Relaxed structures from a DFT study of self-trapped holes (a peroxide at charge +2) in amorphous In-Ga-Zn oxide (In:Ga:Zn = 1:4:1)

They can include metastable forms and reference structures, such as a clean host or a free molecule. Learned potentials proposed many of the starting structures, and made any amorphous part.

A periodic cell (Ga48In12O102Zn12, charge +2), relaxed in r2SCAN:
174
Lattice="12.9534 0 0 0 12.9534 0 0 0 12.9534" pbc="T T T"
O 4.781 5.385 -0.001
O 11.621 9.196 0
O 3.708 12.077 0.011
O 12.257 5.285 0.109
Ga 6.548 4.534 0.288
O 1.708 8.951 0.279
Ga 0.233 10.069 0.353
O 8.814 9.075 0.54
O 9.89 6.491 0.799
O 2.494 3.313 0.872
Ga 2.589 5.122 1.089
O 7.254 6.191 1.083
O 4.277 5.94 1.285
Zn 10.558 8.27 1.367
Zn 7.367 10.051 1.422
O 1.284 0.145 1.585
In 7.256 1.849 1.635
Ga 9.711 12.429 1.656
O 6.132 3.572 1.819
O 10.309 3.664 1.766
O 9.237 1.262 1.879
Zn 5.695 7.138 1.891
In 3.059 12.068 1.927
In 12.365 4.581 2.003
Zn 2.518 9.107 2.003
O 0.668 10.613 2.127
O 11.421 0.007 2.185
O 12.731 2.57 2.184
O 1.37 5.395 2.425
O 3.882 10.302 2.437
O 8.283 11.513 2.364
Ga 10.964 1.927 2.501
In 1.818 2.046 2.485
In 9.325 5.38 2.66
O 6.365 8.807 2.72
O 3.666 0.912 2.759
O 11.222 8.835 3.036
Ga 0.034 12.331 2.957
O 1.635 8.079 3.316
O 6.605 0.814 3.378
Zn 6.13 4.467 3.526
O 11.324 5.646 3.46
O 8.897 7.304 3.531
In 0.076 9.363 3.834
Ga 4.965 1.476 3.9
O 8.05 4.221 3.95
Ga 1.744 6.382 3.92
O 5.816 6.403 3.92
Ga 7.677 12.305 3.916
Ga 7.186 7.669 4.001
Zn 4.971 9.914 3.971
O 1.083 0.52 4.077
O 4.759 3.266 4.202
O 11.178 2.006 4.342
O 1.68 3.168 4.285
Ga 10.032 8.521 4.39
O 12.33 11.323 4.411
O 3.262 5.653 4.675
O 6.542 11.118 4.794
Zn 0.123 2.091 4.885
Ga 3.195 3.816 5.013
O 9.199 10.015 5.016
O 9.107 12.763 4.971
O 4.074 8.489 5.135
Ga 11.778 6.066 5.164
O 3.598 11.14 5.24
Zn 2.579 12.857 5.161
O 0.665 6.282 5.407
Ga 4.56 6.753 5.415
O 4.374 0.854 5.575
Ga 10.144 1.259 5.624
O 11.175 7.759 5.636
O 7.267 8.183 5.734
O 1.059 9.645 5.733
Ga 8.086 3.849 5.771
Ga 2.891 9.601 6.061
Ga 7.534 9.98 6.104
Ga 0.117 11.256 6.112
Ga 9.998 11.409 6.108
O 11.34 4.855 6.425
In 5.215 11.95 6.399
O 9.226 2.54 6.528
O 8.503 5.477 6.523
O 6.65 2.96 6.56
O 3.532 3.328 6.743
O 1.37 12.467 6.655
O 10.866 0.042 6.829
O 12.727 2.073 6.802
O 5.443 6.005 6.835
Ga 5.053 2.116 6.919
O 11.536 10.557 6.853
O 5.91 10.098 7.092
Ga 1.295 6.195 7.191
O 8.672 10.848 7.339
In 7.212 6.88 7.401
O 6.362 0.466 7.451
Ga 12.289 3.697 7.541
O 3.041 6.542 7.519
In 11.652 8.693 7.569
O 1.03 4.44 7.671
Ga 0.699 0.766 7.802
O 2.913 9.451 7.899
In 10.016 5.596 7.967
In 7.899 1.786 8.074
O 0.164 7.311 8.116
O 4.218 12.029 8.248
Ga 2.391 3.293 8.257
Ga 4.486 5.445 8.396
O 10.123 7.658 8.411
O 4.419 1.754 8.642
Ga 10.966 0.136 8.77
O 7.271 8.478 8.771
O 12.765 12.476 8.826
Ga 6.134 9.911 8.883
O 9.099 0.189 8.959
O 1.514 1.87 8.974
O 5.935 4.248 8.992
O 11.312 4.33 8.972
Zn 3.333 7.882 8.981
Ga 3.301 10.755 9.107
Ga 8.545 11.387 9.117
Ga 5.502 0.152 9.186
O 8.258 6.145 9.172
O 8.655 3.373 9.29
O 3.416 4.265 9.381
O 11.441 1.796 9.514
O 12.444 9.523 9.645
O 6.773 11.512 9.585
O 4.789 6.776 9.702
Ga 8.832 8.015 9.739
Ga 4.869 3.015 9.919
Ga 7.478 4.662 9.882
Ga 0.218 7.861 9.911
O 6.64 1.623 10.007
Ga 10.319 3.161 10.092
O 4.698 9.705 10.076
O 9.072 9.897 10.156
Ga 12.93 11.235 10.238
O 2.039 11.399 10.245
O 1.978 7.972 10.385
O 10.975 11.895 10.448
Zn 0.203 2.026 10.58
O 4.677 12.729 10.82
O 12.394 6.52 10.895
O 1.162 3.647 11.208
Ga 5.446 6.602 11.408
O 9.526 7.368 11.382
Ga 2.9 12.616 11.354
O 9.414 1.673 11.492
O 10.143 4.392 11.487
O 6.726 5.198 11.471
Ga 7.551 1.634 11.572
O 4.41 2.802 11.643
Ga 10.633 0.288 11.69
O 1.877 1.115 11.733
Ga 0.553 5.267 11.725
O 6.784 7.945 11.724
Ga 5.487 9.313 11.768
In 10.076 10.109 11.913
Ga 2.654 2.815 12.017
Ga 10.809 6.054 12.037
Ga 2.514 7.787 12.102
O 0.21 11.459 12.116
O 12.004 1.389 12.165
O 4.317 7.986 12.348
Ga 5.498 12.29 12.425
O 2.062 6.032 12.521
O 7.713 3.083 12.793
O 6.169 10.615 12.831
Zn 0.38 0.326 12.912
O 6.772 0.557 12.908
Zn 9.736 3.193 12.938
Ga 8.277 7.365 12.853
O 9.867 11.982 12.855

A periodic cell (Ga48In12O102Zn12, charge +2), relaxed in HSE06:
174
Lattice="12.9534 0 0 0 12.9534 0 0 0 12.9534" pbc="T T T"
O 4.792 5.393 0.009
O 11.598 9.205 0
O 12.264 5.313 0.134
Ga 6.559 4.536 0.281
O 1.694 8.948 0.27
Ga 0.219 10.061 0.335
O 8.807 9.071 0.543
O 9.884 6.489 0.814
O 2.486 3.314 0.875
Ga 2.583 5.121 1.096
O 7.248 6.193 1.073
O 4.28 5.926 1.258
Zn 10.557 8.27 1.379
Zn 7.365 10.057 1.426
O 1.293 0.144 1.58
In 7.255 1.837 1.614
Ga 9.716 12.443 1.655
O 6.167 3.57 1.814
O 10.314 3.667 1.776
O 9.237 1.272 1.87
Zn 5.701 7.12 1.902
In 3.088 12.111 1.905
In 12.371 4.582 2.009
Zn 2.493 9.141 1.994
O 0.639 10.61 2.103
O 11.418 0.02 2.199
O 12.731 2.582 2.208
O 1.374 5.399 2.434
O 8.291 11.526 2.363
Ga 10.962 1.935 2.515
In 1.813 2.045 2.483
O 3.846 10.342 2.456
In 9.35 5.377 2.685
O 6.361 8.804 2.728
O 3.672 0.936 2.751
Ga 0.04 12.334 2.944
O 11.239 8.793 3.063
O 1.633 8.085 3.307
O 6.606 0.813 3.359
Zn 6.155 4.457 3.525
O 11.335 5.634 3.469
O 8.896 7.3 3.541
In 0.087 9.375 3.814
Ga 4.973 1.481 3.894
Ga 1.745 6.395 3.923
O 5.824 6.402 3.923
Ga 7.681 12.31 3.915
O 8.069 4.24 3.971
Ga 7.188 7.674 4.006
Zn 4.958 9.924 3.97
O 1.098 0.512 4.066
O 4.773 3.268 4.203
O 1.696 3.156 4.276
O 11.17 1.996 4.352
Ga 10.034 8.511 4.406
O 12.352 11.319 4.394
O 3.258 5.658 4.683
O 6.552 11.125 4.798
Zn 0.127 2.08 4.877
Ga 3.203 3.816 5
O 9.208 10.011 5.019
O 9.106 12.756 4.978
O 4.074 8.488 5.138
Ga 11.781 6.071 5.167
Zn 2.587 12.856 5.177
O 3.614 11.142 5.264
O 0.663 6.295 5.406
Ga 4.567 6.754 5.405
O 4.395 0.849 5.565
Ga 10.14 1.248 5.632
O 11.141 7.736 5.668
O 7.279 8.184 5.738
O 1.078 9.653 5.709
Ga 8.089 3.846 5.787
Ga 2.901 9.603 6.066
Ga 7.545 9.982 6.102
Ga 0.126 11.246 6.094
Ga 10.001 11.403 6.116
O 11.331 4.861 6.419
In 5.232 11.95 6.404
O 9.21 2.521 6.531
O 8.492 5.471 6.542
O 6.648 2.966 6.575
O 1.35 12.476 6.648
O 3.516 3.303 6.723
O 10.864 0.033 6.834
O 12.719 2.077 6.797
O 11.548 10.54 6.827
Ga 5.053 2.113 6.913
O 5.429 6.044 6.853
O 5.934 10.107 7.093
Ga 1.279 6.198 7.194
O 8.692 10.827 7.348
O 6.372 0.465 7.445
In 7.21 6.885 7.401
Ga 12.27 3.698 7.53
O 3.018 6.534 7.539
In 11.641 8.697 7.579
O 1.007 4.443 7.661
Ga 0.683 0.769 7.798
O 2.927 9.457 7.9
In 10.017 5.619 7.953
In 7.894 1.783 8.083
O 0.152 7.316 8.116
Ga 2.373 3.3 8.228
O 4.24 12.022 8.245
Ga 4.475 5.46 8.408
O 10.134 7.657 8.435
O 4.432 1.748 8.632
Ga 10.961 0.147 8.775
O 7.273 8.468 8.779
O 12.76 12.487 8.833
O 9.097 0.184 8.946
O 11.276 4.328 8.946
Ga 6.148 9.911 8.882
O 1.506 1.88 8.954
O 5.915 4.259 9.002
Zn 3.306 7.878 8.988
Ga 3.318 10.758 9.107
Ga 8.559 11.381 9.121
Ga 5.516 0.152 9.178
O 8.258 6.14 9.16
O 8.631 3.357 9.324
O 3.403 4.256 9.353
O 11.432 1.807 9.514
O 12.451 9.521 9.631
O 6.791 11.505 9.579
O 4.764 6.774 9.723
Ga 8.832 8.007 9.748
Ga 4.844 3.017 9.903
Ga 7.465 4.669 9.874
Ga 0.203 7.854 9.912
O 6.644 1.609 10.002
Ga 10.31 3.169 10.088
O 4.714 9.712 10.074
O 9.078 9.89 10.173
Ga 12.924 11.232 10.225
O 2.054 11.408 10.235
O 1.956 7.963 10.394
O 10.965 11.901 10.436
Zn 0.202 2.03 10.578
O 4.691 12.72 10.808
O 12.388 6.517 10.907
O 1.15 3.652 11.228
Ga 2.918 12.624 11.334
Ga 5.444 6.602 11.415
O 9.506 7.338 11.39
O 9.416 1.659 11.5
O 10.188 4.371 11.504
O 6.725 5.202 11.467
Ga 7.56 1.636 11.558
O 4.388 2.804 11.621
Ga 10.64 0.284 11.685
O 1.889 1.112 11.724
Ga 0.546 5.271 11.742
O 6.772 7.944 11.739
Ga 5.481 9.309 11.766
In 10.048 10.113 11.936
Ga 2.643 2.816 12.021
Ga 10.804 6.047 12.054
Ga 2.506 7.784 12.103
O 0.208 11.441 12.094
O 12.018 1.364 12.157
O 4.305 7.991 12.341
Ga 5.511 12.29 12.409
O 2.057 6.032 12.531
O 7.713 3.079 12.781
O 6.157 10.613 12.829
Zn 0.404 0.301 12.889
O 6.776 0.56 12.894
Zn 9.733 3.182 12.945
Ga 8.272 7.36 12.859
O 9.886 11.982 12.862
O 3.724 12.102 12.952

A periodic cell (Ga48In12O102Zn12, charge +1, net moment 1 μB), relaxed in r2SCAN:
174
Lattice="12.9534 0 0 0 12.9534 0 0 0 12.9534" pbc="T T T"
O 6.744 0.562 -0.001
O 11.627 9.183 0.035
O 12.206 5.333 0.117
O 3.68 12.074 0.053
Ga 6.436 4.551 0.255
O 1.771 8.981 0.309
Ga 0.269 10.043 0.362
O 8.783 9.046 0.548
O 9.782 6.455 0.793
O 2.612 3.401 0.928
Ga 2.858 5.289 1.076
O 7.068 6.242 1.059
Zn 10.519 8.227 1.374
Zn 7.339 10.006 1.46
O 1.276 0.186 1.554
Ga 9.665 12.449 1.631
In 7.229 1.893 1.662
O 10.327 3.659 1.738
O 6.066 3.598 1.812
O 9.198 1.278 1.886
O 3.679 6.75 1.908
Zn 5.521 7.089 1.912
In 2.885 11.853 1.926
In 12.452 4.578 1.986
Zn 2.829 8.572 1.952
O 0.642 10.709 2.102
O 11.376 0.037 2.151
O 12.745 2.557 2.173
O 1.425 5.313 2.382
O 3.813 10.148 2.432
O 8.265 11.505 2.355
Ga 10.957 1.947 2.478
In 1.861 2.046 2.454
In 9.369 5.342 2.694
O 6.362 8.795 2.757
O 3.582 0.704 2.88
Ga 12.926 12.365 2.933
O 11.227 8.813 3.025
O 1.573 8.058 3.318
O 6.592 0.811 3.381
O 11.358 5.625 3.436
Zn 6.123 4.437 3.545
O 8.914 7.274 3.535
Ga 1.815 6.346 3.832
In 0.113 9.398 3.755
Ga 4.924 1.397 3.898
O 8.059 4.16 3.935
Zn 4.954 9.881 3.945
Ga 7.669 12.301 3.909
O 5.861 6.346 3.985
Ga 7.192 7.643 3.983
O 1.018 0.5 4.064
O 4.748 3.199 4.178
O 11.16 2.019 4.324
O 1.71 3.098 4.29
Ga 10.049 8.507 4.388
O 12.283 11.318 4.386
O 3.26 5.61 4.745
O 6.547 11.124 4.809
Zn 0.112 2.083 4.856
Ga 3.206 3.779 5.018
O 9.217 10.003 5.02
O 9.108 12.76 4.956
Ga 11.843 6.07 5.124
Zn 2.579 12.844 5.069
O 4.074 8.463 5.152
O 3.603 11.125 5.23
O 0.717 6.251 5.363
Ga 4.573 6.726 5.408
O 4.381 0.83 5.61
Ga 10.136 1.261 5.607
O 11.169 7.725 5.643
O 7.286 8.181 5.723
O 1.051 9.662 5.71
Ga 8.083 3.842 5.773
Ga 2.88 9.588 6.042
Ga 7.54 9.977 6.098
Ga 0.119 11.275 6.066
Ga 10.007 11.409 6.097
O 11.37 4.853 6.379
In 5.204 11.934 6.412
O 9.221 2.534 6.524
O 8.513 5.48 6.491
O 6.646 2.974 6.591
O 1.383 12.48 6.616
O 10.858 0.056 6.824
O 12.736 2.076 6.784
O 3.548 3.295 6.752
O 5.456 5.995 6.846
Ga 5.062 2.086 6.938
O 11.55 10.585 6.853
Ga 1.32 6.186 7.144
O 5.921 10.096 7.103
O 8.675 10.865 7.334
In 7.22 6.883 7.387
O 6.358 0.475 7.479
Ga 12.307 3.704 7.515
O 3.048 6.536 7.539
In 11.704 8.712 7.532
O 1.05 4.438 7.668
Ga 0.718 0.77 7.775
In 10.066 5.66 7.891
O 2.911 9.461 7.888
In 7.904 1.791 8.084
O 0.182 7.297 8.085
Ga 2.409 3.295 8.261
O 4.233 12.033 8.279
Ga 4.5 5.455 8.397
O 10.171 7.699 8.407
O 4.431 1.759 8.688
Ga 10.977 0.157 8.761
O 7.299 8.487 8.755
O 12.782 12.499 8.819
O 11.316 4.365 8.928
Ga 6.149 9.911 8.894
O 9.103 0.204 8.967
O 1.514 1.878 8.967
O 5.977 4.293 9.039
Zn 3.336 7.887 8.975
O 8.319 6.158 9.13
Ga 3.295 10.753 9.109
Ga 8.564 11.395 9.119
Ga 5.513 0.144 9.222
O 8.661 3.358 9.303
O 3.449 4.254 9.384
O 11.445 1.827 9.494
O 12.47 9.529 9.608
O 6.788 11.518 9.595
O 4.808 6.788 9.68
Ga 8.858 8.027 9.725
Ga 4.927 3.038 9.919
Ga 7.548 4.698 9.899
Ga 0.22 7.853 9.884
O 6.621 1.651 10.052
Ga 10.345 3.203 10.053
O 4.702 9.722 10.074
O 9.089 9.908 10.164
Ga 12.922 11.241 10.227
O 2.051 11.432 10.248
O 1.973 8.011 10.366
O 10.982 11.913 10.417
Zn 0.23 2.044 10.566
O 12.388 6.53 10.885
O 4.698 12.781 10.881
O 1.154 3.673 11.254
Ga 5.423 6.543 11.394
O 9.525 7.4 11.39
Ga 2.914 12.623 11.382
O 9.402 1.662 11.542
O 10.133 4.402 11.462
O 6.879 5.29 11.493
Ga 7.545 1.627 11.614
Ga 10.631 0.282 11.678
O 1.954 1.176 11.748
O 4.455 2.999 11.7
O 6.776 7.946 11.664
Ga 0.545 5.304 11.773
Ga 5.482 9.288 11.764
Ga 10.778 6.071 12.028
In 10.052 10.062 11.954
O 12.035 1.363 12.107
Ga 2.649 2.895 12.095
Ga 2.498 7.808 12.088
O 0.211 11.436 12.106
O 4.316 7.941 12.291
O 2.043 6.071 12.522
Ga 5.477 12.271 12.498
O 7.663 3.1 12.805
O 4.645 5.219 12.76
Ga 8.194 7.339 12.839
O 9.862 11.97 12.839
Zn 0.401 0.314 12.876
Zn 9.689 3.225 12.924
O 6.146 10.588 12.852

A periodic cell (Ga48In12O102Zn12, charge +1, net moment 1 μB), relaxed in HSE06:
174
Lattice="12.9534 0 0 0 12.9534 0 0 0 12.9534" pbc="T T T"
O 11.61 9.189 0.036
O 3.696 12.097 0.045
O 12.208 5.356 0.143
Ga 6.453 4.548 0.235
O 1.761 8.968 0.298
Ga 0.263 10.033 0.35
O 8.777 9.041 0.547
O 9.767 6.449 0.811
O 2.602 3.415 0.942
O 7.032 6.255 1.023
Ga 2.797 5.3 1.118
Zn 10.518 8.225 1.383
Zn 7.339 10.012 1.464
O 1.283 0.182 1.554
In 7.226 1.878 1.636
Ga 9.67 12.46 1.629
O 6.109 3.601 1.8
O 10.323 3.658 1.753
O 9.197 1.285 1.873
O 3.661 6.747 1.901
Zn 5.504 7.095 1.916
In 2.915 11.891 1.913
In 12.434 4.574 1.996
Zn 2.803 8.584 1.955
O 0.611 10.706 2.081
O 11.37 0.046 2.172
O 12.742 2.565 2.195
O 1.39 5.318 2.415
O 3.776 10.172 2.448
O 8.272 11.517 2.354
Ga 10.954 1.948 2.495
In 1.855 2.042 2.453
In 9.384 5.339 2.721
O 6.355 8.798 2.762
O 3.596 0.73 2.854
Ga 12.932 12.364 2.923
O 11.235 8.778 3.049
O 1.554 8.059 3.321
O 6.594 0.811 3.362
Zn 6.143 4.433 3.536
O 11.356 5.612 3.452
O 8.907 7.271 3.543
In 0.115 9.413 3.737
Ga 4.931 1.403 3.89
Ga 1.8 6.359 3.853
Zn 4.937 9.889 3.947
Ga 7.673 12.308 3.909
O 8.07 4.183 3.958
O 5.859 6.351 3.978
Ga 7.187 7.648 3.984
O 1.036 0.486 4.054
O 4.759 3.203 4.17
O 11.154 2.009 4.336
O 1.727 3.08 4.282
Ga 10.046 8.497 4.403
O 12.299 11.316 4.376
O 3.25 5.613 4.748
O 6.558 11.135 4.813
Zn 0.117 2.067 4.851
Ga 3.215 3.777 5.003
O 9.223 10 5.023
O 9.108 12.753 4.964
Ga 11.835 6.075 5.135
Zn 2.586 12.845 5.096
O 4.07 8.464 5.156
O 3.62 11.131 5.252
O 0.704 6.261 5.377
Ga 4.572 6.727 5.394
O 4.401 0.828 5.598
Ga 10.133 1.249 5.616
O 11.136 7.708 5.674
O 7.294 8.184 5.722
O 1.071 9.676 5.687
Ga 8.083 3.839 5.789
Ga 2.888 9.595 6.049
Ga 7.55 9.98 6.095
Ga 0.126 11.266 6.054
Ga 10.01 11.402 6.104
O 11.358 4.857 6.381
In 5.222 11.937 6.416
O 9.203 2.514 6.525
O 8.504 5.474 6.511
O 6.644 2.978 6.604
O 1.361 12.488 6.615
O 3.535 3.273 6.732
O 10.859 0.044 6.828
O 12.731 2.08 6.783
O 5.447 6.027 6.848
O 11.561 10.564 6.832
Ga 5.063 2.084 6.937
O 5.941 10.106 7.101
Ga 1.305 6.189 7.155
O 8.693 10.845 7.341
In 7.218 6.889 7.382
O 6.364 0.477 7.473
Ga 12.291 3.706 7.507
O 3.03 6.534 7.545
In 11.691 8.711 7.549
O 1.03 4.441 7.662
Ga 0.704 0.774 7.778
In 10.063 5.673 7.886
O 2.924 9.473 7.892
In 7.902 1.785 8.092
O 0.175 7.307 8.092
Ga 2.395 3.3 8.233
O 4.255 12.032 8.275
Ga 4.492 5.468 8.392
O 10.182 7.69 8.435
O 4.443 1.761 8.685
Ga 10.976 0.165 8.767
O 7.308 8.483 8.752
O 12.779 12.506 8.826
O 11.288 4.362 8.908
Ga 6.164 9.911 8.888
O 9.104 0.197 8.953
O 1.51 1.887 8.952
O 5.959 4.3 9.042
Zn 3.313 7.885 8.975
O 8.312 6.155 9.117
Ga 3.315 10.762 9.111
Ga 8.58 11.386 9.122
Ga 5.527 0.149 9.217
O 8.649 3.344 9.324
O 3.437 4.256 9.349
O 11.443 1.834 9.498
O 12.482 9.526 9.604
O 6.807 11.51 9.586
O 4.801 6.793 9.672
Ga 8.855 8.018 9.736
Ga 4.897 3.051 9.912
Ga 7.536 4.697 9.877
Ga 0.213 7.846 9.893
O 6.633 1.635 10.041
Ga 10.341 3.206 10.051
O 4.719 9.728 10.069
O 9.1 9.9 10.18
Ga 12.919 11.238 10.218
O 2.071 11.447 10.242
O 1.964 7.989 10.378
O 10.978 11.918 10.407
Zn 0.238 2.052 10.572
O 12.385 6.527 10.9
O 4.714 12.766 10.87
O 1.15 3.679 11.279
Ga 5.45 6.551 11.367
O 9.509 7.368 11.398
Ga 2.935 12.639 11.368
O 9.408 1.644 11.549
O 10.177 4.378 11.481
O 6.89 5.292 11.476
Ga 7.555 1.622 11.596
O 6.782 7.955 11.648
Ga 10.643 0.276 11.676
O 4.441 3.043 11.685
O 1.978 1.185 11.751
Ga 0.535 5.306 11.791
Ga 5.484 9.283 11.755
Ga 10.771 6.059 12.044
In 10.032 10.063 11.976
O 12.053 1.339 12.101
Ga 2.657 2.912 12.106
Ga 2.507 7.793 12.093
O 0.218 11.418 12.088
O 4.326 7.93 12.277
O 2.033 6.067 12.541
Ga 5.488 12.268 12.485
O 4.655 5.208 12.724
O 7.665 3.092 12.786
Ga 8.189 7.335 12.84
O 9.884 11.966 12.847
Zn 0.433 0.292 12.854
O 6.75 0.56 12.936
Zn 9.688 3.209 12.931
O 6.134 10.582 12.85

A periodic cell (Ga48In12O102Zn12), relaxed in r2SCAN:
174
Lattice="12.9534 0 0 0 12.9534 0 0 0 12.9534" pbc="T T T"
O 4.731 5.417 0.049
O 11.598 9.184 0.003
O 3.65 12.095 0.033
O 12.217 5.316 0.099
Ga 6.396 4.524 0.278
O 1.7 8.982 0.327
Ga 0.22 10.06 0.367
O 8.765 9.026 0.531
O 9.823 6.455 0.756
O 2.632 3.41 0.883
Ga 2.957 5.316 1.036
O 7.19 6.16 1.175
Zn 10.513 8.223 1.348
Zn 7.306 9.975 1.44
O 1.246 0.205 1.548
In 7.207 1.849 1.635
Ga 9.652 12.432 1.623
O 10.302 3.651 1.71
O 6.044 3.536 1.825
Zn 5.466 6.952 1.829
O 9.18 1.259 1.873
Zn 2.804 8.607 1.946
In 2.865 11.89 1.913
In 12.456 4.594 1.982
O 11.357 0.035 2.146
O 3.592 6.779 2.089
O 0.594 10.724 2.103
O 12.728 2.566 2.184
O 1.447 5.284 2.346
O 8.25 11.48 2.337
In 1.862 2.083 2.402
O 3.786 10.185 2.419
Ga 10.935 1.952 2.459
In 9.309 5.341 2.628
O 6.314 8.755 2.716
O 3.583 0.746 2.807
Ga 12.907 12.369 2.936
O 11.187 8.846 2.993
O 1.521 8.085 3.3
O 6.574 0.78 3.367
O 11.318 5.627 3.402
Zn 6.123 4.401 3.541
O 8.891 7.264 3.509
Ga 1.896 6.372 3.744
In 0.068 9.402 3.761
Ga 4.907 1.391 3.868
O 8.056 4.126 3.92
Ga 7.156 7.612 3.932
Zn 4.925 9.83 3.912
Ga 7.652 12.276 3.892
O 5.853 6.297 4.011
O 1.025 0.472 4.063
O 4.74 3.184 4.194
O 11.141 2.001 4.309
O 1.7 3.076 4.264
Ga 10.022 8.49 4.354
O 12.248 11.325 4.398
Zn 0.103 2.064 4.819
O 3.243 5.595 4.787
O 6.533 11.089 4.781
O 9.089 12.742 4.942
Ga 3.183 3.765 5.008
O 9.202 9.988 4.995
Ga 11.866 6.073 5.073
O 4.048 8.433 5.146
Zn 2.562 12.819 5.086
O 3.581 11.097 5.221
O 0.739 6.258 5.303
Ga 4.575 6.699 5.42
O 4.366 0.794 5.571
Ga 10.121 1.242 5.595
O 11.185 7.735 5.589
O 7.278 8.15 5.684
O 1.024 9.659 5.716
Ga 8.069 3.811 5.752
Ga 2.857 9.565 6.037
Ga 7.528 9.946 6.064
Ga 0.094 11.27 6.074
Ga 9.994 11.39 6.074
O 11.374 4.871 6.345
In 5.199 11.897 6.379
O 9.207 2.513 6.52
O 8.498 5.452 6.466
O 6.628 2.958 6.584
O 1.363 12.467 6.624
O 3.515 3.242 6.729
O 10.85 0.036 6.804
O 12.713 2.064 6.754
Ga 5.044 2.054 6.904
O 5.429 6.009 6.9
O 11.526 10.568 6.855
Ga 1.32 6.185 7.091
O 5.916 10.054 7.077
O 8.663 10.828 7.308
O 6.356 0.434 7.431
In 7.225 6.864 7.36
Ga 12.297 3.703 7.467
In 11.69 8.684 7.497
O 1.037 4.433 7.616
O 3.027 6.52 7.584
Ga 0.687 0.765 7.767
In 10.043 5.622 7.866
O 2.897 9.434 7.882
In 7.876 1.773 8.082
O 0.167 7.276 8.057
Ga 2.381 3.286 8.23
O 4.224 11.99 8.239
O 10.14 7.671 8.356
Ga 4.486 5.451 8.464
O 4.429 1.71 8.641
Ga 10.958 0.133 8.75
O 7.267 8.44 8.767
O 12.759 12.479 8.804
O 9.089 0.172 8.933
O 1.481 1.877 8.949
O 11.291 4.323 8.887
Ga 6.131 9.876 8.87
Zn 3.324 7.875 9.006
O 5.942 4.256 9.067
O 8.303 6.121 9.115
Ga 3.283 10.733 9.099
Ga 8.549 11.365 9.087
Ga 5.503 0.106 9.185
O 8.625 3.348 9.308
O 3.416 4.214 9.376
O 11.425 1.795 9.503
O 12.435 9.51 9.584
O 6.777 11.479 9.56
Ga 8.851 7.991 9.701
O 4.731 6.744 9.798
Ga 4.871 2.975 9.911
Ga 7.504 4.691 9.926
Ga 0.197 7.836 9.856
O 6.635 1.565 10.002
Ga 10.318 3.177 10.036
O 4.687 9.681 10.05
O 9.075 9.878 10.134
Ga 12.903 11.218 10.212
O 2.026 11.412 10.226
O 1.933 8.057 10.361
O 10.959 11.895 10.41
Zn 0.211 2.04 10.579
O 4.67 12.672 10.824
O 12.396 6.504 10.869
O 1.159 3.655 11.249
O 10.136 4.381 11.445
O 9.5 7.37 11.366
Ga 2.887 12.624 11.35
O 9.371 1.644 11.517
O 6.855 5.283 11.526
Ga 5.334 6.516 11.534
Ga 7.51 1.609 11.588
O 4.427 2.741 11.631
Ga 10.608 0.272 11.665
O 1.882 1.142 11.718
Ga 0.573 5.288 11.777
O 6.706 7.903 11.778
Ga 5.448 9.285 11.768
In 10.012 10.052 11.936
Ga 10.787 6.05 12.005
O 11.989 1.366 12.126
Ga 2.678 2.85 12.058
Ga 2.44 7.848 12.085
O 0.185 11.433 12.09
O 4.234 8.034 12.351
O 2.072 6.083 12.497
Ga 5.443 12.265 12.468
O 7.633 3.072 12.789
O 6.133 10.593 12.832
O 9.842 11.957 12.83
Zn 0.371 0.307 12.865
O 6.729 0.531 12.924
Zn 9.662 3.202 12.9
Ga 8.19 7.295 12.851
